Relaxed structures: F-43m InSb(110) on I41/amd YVO4(100)

3 cells of InSb(110) on 2 of YVO4(100), with [001] along [001]; the film is strained by +2.6% and −3.7% in the plane and +1.1% along its normal. The learned potential PET-MAD placed the film on the substrate, for up to three pairs of terminations. DFT then relaxed up to 6 Å on each side of the interface, with the rest of the substrate held and the rest of the film rigid, and the same atoms of each slab alone.

The interface (30 In, 96 O, 30 Sb, 24 V and 24 Y atoms), relaxed in r2SCAN+rVV10:
204
Lattice="6.2837 0 0 0 14.2078 0 0 0 57.6" pbc="T T F"
O 5.881 0.001 7.107
O 5.119 3.547 7.106
O 5.881 7.105 7.107
O 5.119 10.651 7.106
O 3.581 1.297 8.241
O 1.136 2.249 8.239
O 1.136 4.851 8.234
O 3.584 5.801 8.238
O 3.581 8.401 8.241
O 1.136 9.353 8.239
O 1.136 11.954 8.234
O 3.584 12.904 8.238
V 6.276 3.55 8.292
V 4.726 7.101 8.294
V 6.276 10.654 8.292
V 4.726 14.205 8.294
Y 3.182 3.549 8.431
Y 1.534 7.101 8.431
Y 3.182 10.652 8.431
Y 1.534 14.205 8.431
O 5.217 3.552 9.67
O 5.785 7.098 9.671
O 5.217 10.656 9.67
O 5.785 14.202 9.671
O 2.678 3.553 10.608
O 2.038 7.1 10.609
O 2.678 10.656 10.608
O 2.038 14.204 10.609
V 3.14 0 11.92
Y 6.272 -0.001 11.896
O 4.229 1.308 11.922
O 0.488 2.243 11.923
V 1.575 3.552 11.919
Y 4.727 3.552 11.894
O 0.484 4.859 11.924
O 4.228 5.795 11.928
V 3.14 7.104 11.92
Y 6.272 7.103 11.896
O 4.229 8.412 11.922
O 0.488 9.347 11.923
V 1.575 10.656 11.919
Y 4.727 10.656 11.894
O 0.484 11.963 11.924
O 4.228 12.899 11.928
O 2.048 0 13.224
O 2.665 3.552 13.224
O 2.048 7.104 13.224
O 2.665 10.656 13.224
O 5.807 0 14.149
O 5.189 3.552 14.149
O 5.807 7.104 14.149
O 5.189 10.656 14.149
Y 1.571 0 15.463
V 4.713 0 15.463
O 3.619 1.313 15.463
O 1.094 2.239 15.463
V 0 3.552 15.463
Y 3.142 3.552 15.463
O 1.094 4.865 15.463
O 3.619 5.79 15.463
Y 1.571 7.104 15.463
V 4.713 7.104 15.463
O 3.619 8.417 15.463
O 1.094 9.342 15.463
V 0 10.656 15.463
Y 3.142 10.656 15.463
O 1.094 11.969 15.463
O 3.619 12.894 15.463
O 5.807 0 16.776
O 5.189 3.552 16.776
O 5.807 7.104 16.776
O 5.189 10.656 16.776
O 2.048 0 17.701
O 2.665 3.552 17.701
O 2.048 7.104 17.701
O 2.665 10.656 17.701
Y 0 0 19.015
V 3.142 0 19.015
O 4.236 1.313 19.015
O 0.477 2.239 19.015
V 1.571 3.552 19.015
Y 4.713 3.552 19.015
O 0.477 4.865 19.015
O 4.236 5.79 19.015
Y 0 7.104 19.015
V 3.142 7.104 19.015
O 4.236 8.417 19.015
O 0.477 9.342 19.015
V 1.571 10.656 19.015
Y 4.713 10.656 19.015
O 0.477 11.969 19.015
O 4.236 12.894 19.015
O 2.048 0 20.328
O 2.665 3.552 20.328
O 2.048 7.104 20.328
O 2.665 10.656 20.328
O 5.807 0 21.253
O 5.189 3.552 21.253
O 5.807 7.104 21.253
O 5.189 10.656 21.253
O 3.614 8.42 22.55
Y 1.582 0.001 22.563
V 4.725 0.001 22.571
O 3.633 1.309 22.576
O 1.096 2.237 22.557
V 6.282 3.543 22.56
Y 3.135 3.558 22.577
O 1.081 4.855 22.569
O 3.614 5.79 22.551
Y 1.556 7.105 22.558
V 4.701 7.105 22.554
O 1.081 9.354 22.57
Y 3.135 10.652 22.577
V 6.282 10.667 22.56
O 1.096 11.972 22.556
O 3.633 12.901 22.577
O 5.828 0.002 23.883
O 5.186 3.529 23.871
O 5.785 7.105 23.864
O 5.186 10.682 23.871
O 2.024 0.004 24.82
O 2.668 3.571 24.831
O 2.006 7.107 24.759
O 2.668 10.644 24.831
Y 0.046 0.004 26.084
V 3.179 0.004 26.085
O 4.285 1.307 26.06
O 0.553 2.231 26.143
Y 4.718 3.57 26.069
O 0.42 4.85 26.149
O 4.227 5.786 26.065
V 3.112 7.108 26.074
Y 6.281 7.108 26.091
O 4.227 8.43 26.063
O 0.42 9.366 26.149
Y 4.718 10.646 26.069
O 0.553 11.984 26.142
O 4.285 12.909 26.059
V 1.589 3.594 26.164
V 1.589 10.622 26.165
O 2.021 7.108 27.334
O 2.193 0.004 27.475
O 2.691 3.723 27.455
O 2.691 10.495 27.455
Sb 4.968 7.111 29.127
Sb 5.087 2.298 29.161
Sb 5.087 11.924 29.16
In 3.417 0.008 29.478
In 3.517 4.648 29.472
In 3.516 9.574 29.473
In 0.083 7.112 31.545
Sb 1.657 0.008 31.645
In 0.132 2.381 31.605
Sb 1.668 4.75 31.594
Sb 1.668 9.473 31.594
In 0.131 11.842 31.605
In 3.282 0.007 33.928
Sb 4.836 2.376 33.928
In 3.282 4.743 33.928
Sb 4.836 7.112 33.928
In 3.282 9.479 33.928
Sb 4.836 11.848 33.928
Sb 1.694 0.008 36.261
In 0.14 2.375 36.261
Sb 1.694 4.744 36.261
In 0.14 7.111 36.261
Sb 1.694 9.48 36.261
In 0.14 11.847 36.261
In 3.282 0.007 38.595
Sb 4.836 2.376 38.594
In 3.282 4.743 38.595
Sb 4.836 7.112 38.594
In 3.282 9.479 38.595
Sb 4.836 11.848 38.594
Sb 1.694 0.008 40.928
In 0.14 2.375 40.928
Sb 1.694 4.744 40.928
In 0.14 7.111 40.928
Sb 1.694 9.48 40.928
In 0.14 11.847 40.928
In 3.282 0.007 43.261
Sb 4.836 2.376 43.261
In 3.282 4.743 43.261
Sb 4.836 7.112 43.261
In 3.282 9.479 43.261
Sb 4.836 11.848 43.261
Sb 1.694 0.008 45.594
In 0.14 2.375 45.594
Sb 1.694 4.744 45.594
In 0.14 7.111 45.594
Sb 1.694 9.48 45.594
In 0.14 11.847 45.594
Sb 4.792 2.381 47.892
Sb 4.792 7.117 47.892
Sb 4.792 11.853 47.892
In 3.225 0.013 47.988
In 3.225 4.749 47.988
In 3.225 9.485 47.988
In 0.609 2.381 49.734
In 0.609 7.117 49.734
In 0.609 11.853 49.734
Sb 1.929 0.013 50.526
Sb 1.929 4.749 50.526
Sb 1.929 9.485 50.526

The strained slab of F-43m InSb(110) alone (30 In and 30 Sb atoms), relaxed in r2SCAN+rVV10:
60
Lattice="6.2837 0 0 0 14.2078 0 0 0 34.56" pbc="T T F"
Sb 5.101 2.377 6.497
Sb 5.1 7.112 6.499
Sb 5.1 11.85 6.498
In 3.774 0.01 7.304
In 3.775 4.744 7.304
In 3.775 9.481 7.305
In 0.094 2.376 9.039
In 0.094 7.112 9.04
In 0.094 11.848 9.04
Sb 1.67 0.009 9.15
Sb 1.67 4.744 9.15
Sb 1.67 9.48 9.15
In 3.306 0.004 11.447
Sb 4.86 2.373 11.447
In 3.306 4.74 11.447
Sb 4.86 7.109 11.447
In 3.306 9.476 11.447
Sb 4.86 11.845 11.447
Sb 1.718 0.005 13.78
In 0.164 2.373 13.78
Sb 1.718 4.741 13.78
In 0.164 7.108 13.78
Sb 1.718 9.477 13.78
In 0.164 11.844 13.78
In 3.306 0.004 16.113
Sb 4.86 2.373 16.113
In 3.306 4.74 16.113
Sb 4.86 7.109 16.113
In 3.306 9.476 16.113
Sb 4.86 11.845 16.113
Sb 1.718 0.005 18.447
In 0.164 2.373 18.447
Sb 1.718 4.741 18.447
In 0.164 7.108 18.447
Sb 1.718 9.477 18.447
In 0.164 11.844 18.447
In 3.306 0.004 20.78
Sb 4.86 2.373 20.78
In 3.306 4.74 20.78
Sb 4.86 7.109 20.78
In 3.306 9.476 20.78
Sb 4.86 11.845 20.78
Sb 1.718 0.005 23.113
In 0.164 2.373 23.113
Sb 1.718 4.741 23.113
In 0.164 7.108 23.113
Sb 1.718 9.477 23.113
In 0.164 11.844 23.113
Sb 4.816 2.378 25.411
Sb 4.816 7.114 25.411
Sb 4.816 11.85 25.411
In 3.249 0.01 25.507
In 3.249 4.746 25.507
In 3.249 9.482 25.507
In 0.634 2.378 27.253
In 0.634 7.114 27.253
In 0.634 11.85 27.253
Sb 1.954 0.01 28.045
Sb 1.954 4.746 28.045
Sb 1.954 9.482 28.045
